Relaxed surfaces of AlAsZn2S2 (P3m1)

Miller indices refer to the conventional cell with roughly a = 3.9 Å, c = 9.4 Å. A slab's termination, or an adsorbate's site, needn't be the most stable one. Unless it was free, the lattice is the bulk crystal's, which may come from another functional.

A (11-20) slab (6 Al, 6 As, 12 S and 12 Zn atoms), relaxed in r2SCAN:
36
Lattice="6.749 0 0 0 9.4592 0 0 0 23.6814" pbc="T T F"
As 2.358 0.762 6.581
S 4.461 4.072 6.977
S 6.729 7.175 6.964
Al 0.299 9.37 7.364
Zn 2.471 3.005 7.458
Zn 4.728 6.209 7.504
Al 3.259 0.077 8.737
As 5.534 0.892 8.908
Zn 5.569 3.323 8.885
Zn 1.083 6.39 8.874
S 1.066 4.097 8.968
S 3.298 7.214 8.993
As 2.201 0.861 10.794
S 6.682 7.194 10.844
Al 6.674 0.067 10.895
Zn 2.194 3.298 10.915
S 4.442 4.113 10.866
Zn 4.437 6.411 10.935
Zn 1.062 6.411 12.746
Al 3.299 0.067 12.786
Zn 5.569 3.298 12.767
S 1.068 4.113 12.815
S 3.308 7.194 12.838
As 5.575 0.861 12.887
S 4.44 4.097 14.714
S 6.672 7.214 14.688
As 2.159 0.892 14.773
Zn 2.194 3.323 14.797
Zn 4.458 6.39 14.807
Al 6.634 0.077 14.945
Zn 5.846 3.005 16.223
Zn 1.354 6.209 16.178
Al 3.673 9.37 16.317
S 1.086 4.072 16.705
S 3.355 7.175 16.717
As 5.732 0.762 17.101

A (01-14) slab (6 Al, 6 As, 12 S and 12 Zn atoms), relaxed in r2SCAN with the first 12 atoms held:
36
Lattice="3.8966 0 0 0 16.4826 0 0 0 23.715" pbc="T T F"
S 0 9.704 10.843
Al 1.948 2.772 10.935
As 0 4.163 10.911
Zn 1.948 8.323 10.854
Zn 1.948 13.784 10.902
S 0 15.155 10.906
Zn 0 0.065 12.838
S 1.948 1.436 12.842
As 1.948 6.926 12.847
Zn 0 11.087 12.791
S 1.948 12.468 12.78
Al 0 5.536 12.872
As 0 15.14 6.785
S 0 4.34 6.918
S 0 9.783 6.935
Zn 1.948 3.268 7.44
Zn 1.948 8.708 7.465
Al 1.948 14.003 7.486
As 1.948 1.368 8.947
Zn 0 5.591 8.872
S 1.948 6.973 8.921
Zn 0 10.953 8.908
Al 0 16.437 8.902
S 1.948 12.355 9.012
S 0 15.145 14.642
Zn 1.948 2.755 14.837
S 0 4.131 14.769
Al 1.948 8.346 14.847
Zn 1.948 13.735 14.844
As 0 9.755 14.854
Zn 0 0.353 16.16
Zn 0 5.927 16.199
Al 0 11.598 16.422
S 1.948 1.42 16.699
S 1.948 6.969 16.734
As 1.948 12.784 17.085

A (01-13) slab (5 Al, 5 As, 10 S and 10 Zn atoms), relaxed in r2SCAN with the first 10 atoms held:
30
Lattice="3.8966 0 0 -1.9483 13.8551 0 0 0 24.8312" pbc="T T F"
Zn 0 5.518 10.767
S 1.948 6.887 10.95
Zn 0 10.919 11.578
S 1.948 12.276 11.773
Al 1.948 2.476 12.376
As 0 3.856 12.546
Zn 1.948 7.984 13.071
S 0 9.353 13.254
Zn 1.948 13.384 13.882
S 1.948 0.886 14.077
S 1.948 7.572 7.078
Zn 0 6.482 7.447
As 1.948 12.822 7.653
Al 0 11.598 8.186
S 0 4.47 8.527
Zn 1.948 3.287 8.945
Zn 1.948 8.419 9.251
S 0 9.773 9.484
Al 1.948 13.756 9.958
As 1.948 1.306 10.211
Al 0 4.921 14.797
As 1.948 6.343 14.872
Zn 0 10.349 15.532
S 1.948 11.737 15.456
Zn 1.948 2.095 16.319
S 0 3.347 16.395
Al 1.948 7.938 16.698
Zn 1.948 13.279 17.172
As 0 9.003 17.544
S 1.948 0.355 17.838
